Relaxed structures from a DFT study of these cases:
- B in place of one Si atom in the top plane of the Si/Ti-terminated TiSi(210) surface; axes b < c < a
- B in place of one Si atom 0.7 Å below the Si/Ti-terminated TiSi(210) surface; axes b < c < a
- B in place of one Si atom 3.4 Å below the Si/Ti-terminated TiSi(210) surface; axes b < c < a
- B in place of one Si atom 5.0 Å below the Si/Ti-terminated TiSi(210) surface; axes b < c < a

They can include metastable forms, forms that only their symmetry keeps from distorting, and reference structures, such as a clean host or a free molecule. Many lattices were held, and may come from another functional. Learned potentials proposed many of the starting structures, and made any amorphous part.

A slab (1 B, 39 Si and 40 Ti atoms), relaxed in rev-vdW-DF2 with the first 24 atoms held:
80
Lattice="10.9641 0 0 -4.5495 8.8918 0 0 0 24" pbc="T T F"
Si 2.249 3.132 5.5
Si 7.063 4.437 5.5
Si -0.026 7.578 5.5
Si 4.788 8.883 5.5
Ti 0.701 1.08 5.642
Ti 4.493 4.382 5.642
Ti -1.574 5.526 5.642
Ti 2.218 8.828 5.642
Ti 3.853 1.25 6.136
Ti 8.75 2.393 6.136
Ti 1.578 5.696 6.136
Ti 6.475 6.839 6.136
Si 6.18 2.338 6.278
Si 0.03 3.644 6.278
Si 3.905 6.785 6.278
Si -2.245 8.089 6.278
Si -0.157 1.901 7.926
Si 4.657 3.206 7.926
Si -2.432 6.347 7.926
Si 2.382 7.652 7.926
Ti 2.087 3.151 8.068
Ti 6.984 4.295 8.068
Ti -0.188 7.597 8.068
Ti 4.709 8.741 8.068
Ti 1.441 0.029 8.575
Ti 6.352 1.151 8.571
Ti -0.831 4.476 8.578
Ti 4.077 5.596 8.574
Si 3.769 1.112 8.692
Si 8.591 2.408 8.698
Si 1.496 5.558 8.697
Si 6.317 6.852 8.701
Si 8.41 0.678 10.364
Si 2.263 1.977 10.362
Si 6.136 5.122 10.37
Si -0.011 6.424 10.37
Ti -0.313 1.922 10.498
Ti 4.584 3.066 10.488
Ti -2.588 6.365 10.501
Ti 2.311 7.513 10.493
Ti 7.753 3.241 10.974
Ti 1.682 4.389 10.971
Ti 5.475 7.686 10.976
Ti -0.593 8.835 10.959
Si 6.199 1.196 11.139
Si -0.884 4.326 11.147
Si 3.924 5.645 11.142
Si -3.161 8.77 11.141
Si 3.747 3.887 12.747
Si -0.135 0.766 12.762
Si -2.411 5.216 12.77
Si 1.476 8.328 12.758
Ti 8.24 0.716 12.957
Ti 2.198 1.825 12.953
Ti 5.967 5.159 12.969
Ti -0.079 6.267 12.966
Ti 5.338 2.011 13.443
Ti -0.727 3.15 13.442
Ti 3.064 6.446 13.437
Ti -3.011 7.602 13.442
Si 7.644 3.163 13.547
Si 5.357 7.602 13.549
Si -0.736 8.796 13.517
Si 1.545 4.348 13.551
Ti 3.625 3.89 15.25
Ti -0.199 0.64 15.268
Ti -2.486 5.095 15.282
Ti 1.32 8.531 15.269
Si 3.914 8.371 15.448
Si 1.332 2.712 15.457
Si 6.148 3.838 15.488
Si -0.928 7.209 15.453
Ti 3.174 0.946 15.674
B 5.324 1.921 15.724
Ti 7.797 1.896 15.688
Ti 0.67 5.268 15.696
Ti 5.62 6.34 15.685
Si -0.94 3.17 16.105
Si 2.977 6.283 16.097
Si -3.168 7.669 16.098

A slab (1 B, 39 Si and 40 Ti atoms), relaxed in rev-vdW-DF2 with the first 24 atoms held:
80
Lattice="10.9641 0 0 -4.5495 8.8918 0 0 0 24" pbc="T T F"
Si 2.249 3.132 5.5
Si 7.063 4.437 5.5
Si -0.026 7.578 5.5
Si 4.788 8.883 5.5
Ti 0.701 1.08 5.642
Ti 4.493 4.382 5.642
Ti -1.574 5.526 5.642
Ti 2.218 8.828 5.642
Ti 3.853 1.25 6.136
Ti 8.75 2.393 6.136
Ti 1.578 5.696 6.136
Ti 6.475 6.839 6.136
Si 6.18 2.338 6.278
Si 0.03 3.644 6.278
Si 3.905 6.785 6.278
Si -2.245 8.089 6.278
Si -0.157 1.901 7.926
Si 4.657 3.206 7.926
Si -2.432 6.347 7.926
Si 2.382 7.652 7.926
Ti 2.087 3.151 8.068
Ti 6.984 4.295 8.068
Ti -0.188 7.597 8.068
Ti 4.709 8.741 8.068
Ti 1.443 0.032 8.572
Ti 6.35 1.151 8.576
Ti -0.832 4.476 8.572
Ti 4.076 5.597 8.575
Si 3.771 1.112 8.699
Si 8.591 2.405 8.697
Si 1.496 5.558 8.698
Si 6.316 6.854 8.697
Si 8.408 0.676 10.368
Si 2.264 1.981 10.37
Si 6.136 5.124 10.365
Si -0.01 6.424 10.368
Ti -0.314 1.92 10.494
Ti 4.586 3.067 10.498
Ti -2.586 6.373 10.484
Ti 2.311 7.509 10.495
Ti 7.748 3.237 10.97
Ti 1.685 4.391 10.981
Ti 5.476 7.687 10.974
Ti -0.596 8.833 10.975
Si 6.194 1.194 11.147
Si -0.879 4.321 11.132
Si 3.926 5.643 11.146
Si -3.162 8.776 11.133
Si -2.422 5.2 12.717
Si -0.134 0.774 12.761
Si 3.753 3.885 12.764
Si 1.471 8.326 12.756
Ti 8.244 0.716 12.966
Ti 2.207 1.815 12.968
Ti 5.971 5.169 12.965
Ti -0.101 6.264 12.978
Ti 5.335 1.995 13.445
Ti -0.724 3.163 13.431
Ti 3.069 6.455 13.441
Ti -2.999 7.595 13.405
Si 7.642 3.155 13.543
Si 5.37 7.609 13.548
Si 1.552 4.357 13.566
Si -0.734 8.748 13.561
B -1.02 7.243 15.102
Ti -2.393 5.151 15.207
Ti -0.139 0.622 15.27
Ti 3.642 3.933 15.273
Ti 1.266 8.324 15.258
Si 6.239 3.941 15.441
Si 3.92 8.371 15.447
Si 1.352 2.758 15.461
Ti 0.562 5.423 15.626
Ti 3.004 0.799 15.674
Ti 7.912 1.92 15.692
Ti 5.673 6.393 15.692
Si -2.973 7.581 16.012
Si 5.289 1.837 16.105
Si -0.898 3.227 16.1
Si 2.962 6.288 16.099

A slab (1 B, 39 Si and 40 Ti atoms), relaxed in rev-vdW-DF2 with the first 24 atoms held:
80
Lattice="10.9641 0 0 -4.5495 8.8918 0 0 0 24" pbc="T T F"
Si 2.249 3.132 5.5
Si 7.063 4.437 5.5
Si -0.026 7.578 5.5
Si 4.788 8.883 5.5
Ti 0.701 1.08 5.642
Ti 4.493 4.382 5.642
Ti -1.574 5.526 5.642
Ti 2.218 8.828 5.642
Ti 3.853 1.25 6.136
Ti 8.75 2.393 6.136
Ti 1.578 5.696 6.136
Ti 6.475 6.839 6.136
Si 6.18 2.338 6.278
Si 0.03 3.644 6.278
Si 3.905 6.785 6.278
Si -2.245 8.089 6.278
Si -0.157 1.901 7.926
Si 4.657 3.206 7.926
Si -2.432 6.347 7.926
Si 2.382 7.652 7.926
Ti 2.087 3.151 8.068
Ti 6.984 4.295 8.068
Ti -0.188 7.597 8.068
Ti 4.709 8.741 8.068
Ti 1.444 0.033 8.572
Ti 6.351 1.149 8.565
Ti -0.837 4.471 8.598
Ti 4.074 5.599 8.567
Si 3.772 1.113 8.692
Si 8.591 2.406 8.691
Si 1.49 5.556 8.698
Si 6.322 6.857 8.693
Si 6.128 5.128 10.34
Si 8.419 0.681 10.357
Si 2.268 1.984 10.361
Si -0.022 6.418 10.366
Ti -0.314 1.955 10.502
Ti 4.591 3.067 10.487
Ti 2.311 7.511 10.485
Ti -2.597 6.334 10.57
Ti 7.742 3.258 10.941
Ti 1.667 4.392 10.975
Ti 5.488 7.69 10.961
Ti -0.585 8.834 10.961
Si 6.209 1.195 11.127
Si 3.928 5.649 11.133
Si -3.143 8.772 11.134
Si -0.956 4.376 11.212
Si -0.1 0.777 12.745
B -2.355 5.116 12.706
Si 1.487 8.319 12.742
Si 3.802 3.908 12.752
Ti 8.268 0.75 12.94
Ti 2.232 1.843 12.949
Ti 6.078 5.202 12.902
Ti -0.16 6.234 12.959
Ti 5.405 2.024 13.413
Ti -0.69 3.176 13.421
Ti 3.109 6.471 13.433
Ti -2.945 7.472 13.357
Si 7.723 3.266 13.456
Si 1.578 4.378 13.53
Si 5.408 7.62 13.525
Si -0.712 8.808 13.519
Ti -2.404 5.137 15.083
Ti -0.153 0.672 15.246
Ti 1.385 8.398 15.244
Ti 3.662 3.954 15.251
Si 1.37 2.761 15.427
Si 6.26 3.959 15.359
Si -0.9 7.203 15.412
Si 3.968 8.399 15.424
Ti 7.948 1.959 15.598
Ti 3.016 0.868 15.665
Ti 0.733 5.308 15.68
Ti 5.667 6.383 15.658
Si -3.142 7.659 16.036
Si 5.324 1.879 16.071
Si -0.878 3.249 16.07
Si 3.034 6.317 16.098

A slab (1 B, 39 Si and 40 Ti atoms), relaxed in rev-vdW-DF2 with the first 24 atoms held:
80
Lattice="10.9641 0 0 -4.5495 8.8918 0 0 0 24" pbc="T T F"
Si 2.249 3.132 5.5
Si 7.063 4.437 5.5
Si -0.026 7.578 5.5
Si 4.788 8.883 5.5
Ti 0.701 1.08 5.642
Ti 4.493 4.382 5.642
Ti -1.574 5.526 5.642
Ti 2.218 8.828 5.642
Ti 3.853 1.25 6.136
Ti 8.75 2.393 6.136
Ti 1.578 5.696 6.136
Ti 6.475 6.839 6.136
Si 6.18 2.338 6.278
Si 0.03 3.644 6.278
Si 3.905 6.785 6.278
Si -2.245 8.089 6.278
Si -0.157 1.901 7.926
Si 4.657 3.206 7.926
Si -2.432 6.347 7.926
Si 2.382 7.652 7.926
Ti 2.087 3.151 8.068
Ti 6.984 4.295 8.068
Ti -0.188 7.597 8.068
Ti 4.709 8.741 8.068
Ti 1.44 0.03 8.568
Ti 6.355 1.15 8.561
Ti -0.831 4.479 8.571
Si 3.773 1.11 8.688
Si 8.595 2.407 8.693
Si 1.499 5.556 8.679
Ti 4.06 5.6 8.665
Si 6.313 6.846 8.703
Si 8.423 0.672 10.353
Si 2.272 1.989 10.355
Si 6.039 5.149 10.388
Si 0.019 6.44 10.358
Ti -0.304 1.926 10.482
Ti 4.596 3.067 10.467
Ti -2.593 6.353 10.487
Ti 2.431 7.412 10.519
Ti 1.797 4.45 10.935
Ti 7.751 3.269 10.954
Ti 5.426 7.629 10.982
Ti -0.582 8.841 10.954
Si 6.22 1.191 11.116
Si -0.838 4.335 11.127
B 4.019 5.563 11.14
Si -3.163 8.764 11.12
Si 3.798 3.993 12.637
Si -0.098 0.79 12.739
Si -2.37 5.229 12.742
Si 1.517 8.335 12.723
Ti 8.282 0.731 12.939
Ti 2.253 1.849 12.925
Ti 6.009 5.195 12.941
Ti -0.031 6.279 12.934
Ti 3.151 6.455 13.298
Ti 5.363 2.043 13.39
Ti -0.684 3.176 13.417
Ti -2.961 7.618 13.42
Si 7.681 3.172 13.521
Si 1.605 4.368 13.494
Si 5.413 7.628 13.534
Si -0.683 8.81 13.515
Ti -0.141 0.665 15.244
Ti 3.674 3.938 15.177
Ti -2.414 5.109 15.248
Ti 1.389 8.386 15.229
Si 1.383 2.758 15.398
Si 6.249 3.946 15.407
Si -0.898 7.202 15.42
Si 3.973 8.391 15.41
Ti 0.738 5.302 15.636
Ti 3.013 0.859 15.655
Ti 7.943 1.934 15.665
Ti 5.668 6.379 15.669
Si 3.039 6.298 16.017
Si 5.311 1.863 16.065
Si -0.856 3.218 16.082
Si -3.137 7.665 16.09
